Monoclinic GdBiO4 from first principles

The starting structure is a guess, made by putting other elements into another crystal's structure, and relaxing or resizing it with learned potentials.

The geometry is from PBEsol (420 eV cutoff) under symmetry constraints. Single-point runs followed with the hybrid HSE06. Values from the machine-learned potential SevenNet-l3i5 follow a separate relaxation.

Computing times, on virtual CPUs of a shared AMD EPYC server
Method | k-points | One run
PBEsol | 3×4×3 | 84 s on 2 CPUs
r2SCAN | 3×4×3 | 61 s on 2 CPUs
HSE06 | 2×2×2 | 1.7 min on 2 CPUs
SevenNet-l3i5 | n/a | under 1 s on 1 CPU
One run is the wall time to compute the 24-atom cell from scratch, at fixed geometry with those k-points, plus any analysis of its bands, orbitals and charges, which differs between methods.

Spin-orbit coupling is left out of the properties listed below, though the crystal holds Bi. PBEsol: Without U the 4f levels lie too near the Fermi level. HSE06: An open 4f shell can settle in one of several states, which need not be the lowest. Bulk GdBiO4 was computed with parallel spins. At its relaxed geometry under PBEsol, the lower of two antiparallel starts ends within 15 meV per magnetic atom, so the true order is left open.

The crystal is monoclinic, P21/c (No. 14), with a = 7.739 Å, b = 5.482 Å, c = 7.752 Å, β = 96.3°. Its sites are O 4e (0.110, 0.504, 0.164), 4e (0.158, 0.998, 0.114), 4e (0.669, 0.406, 0.076), 4e (0.418, 0.401, 0.322); Gd 4e (0.133, 0.232, 0.388); Bi 4e (0.660, 0.227, 0.321). Gd has 8 O at 2.26 to 2.68 Å; Bi has 6 O at 2.07 to 2.15 Å.

At 0 K, PBEsol finds no imaginary vibration at the zone centre.

Property | PBEsol | HSE06 | SevenNet-l3i5
Band gap (eV) | 0.66 | 2.01 | n/a
Formation energy (eV/atom) | −2.053 | n/a | −1.985
Spin moment per atom (μB) | 1.17 | 1.17 | n/a
Volume per atom (Å³) | 13.62 | n/a | 14.33
Bulk modulus (GPa) | 124 | n/a | 106
Harmonic-mean electron mass (m_e) | 0.393 | n/a | n/a

In PBEsol the valence edge is mainly O p.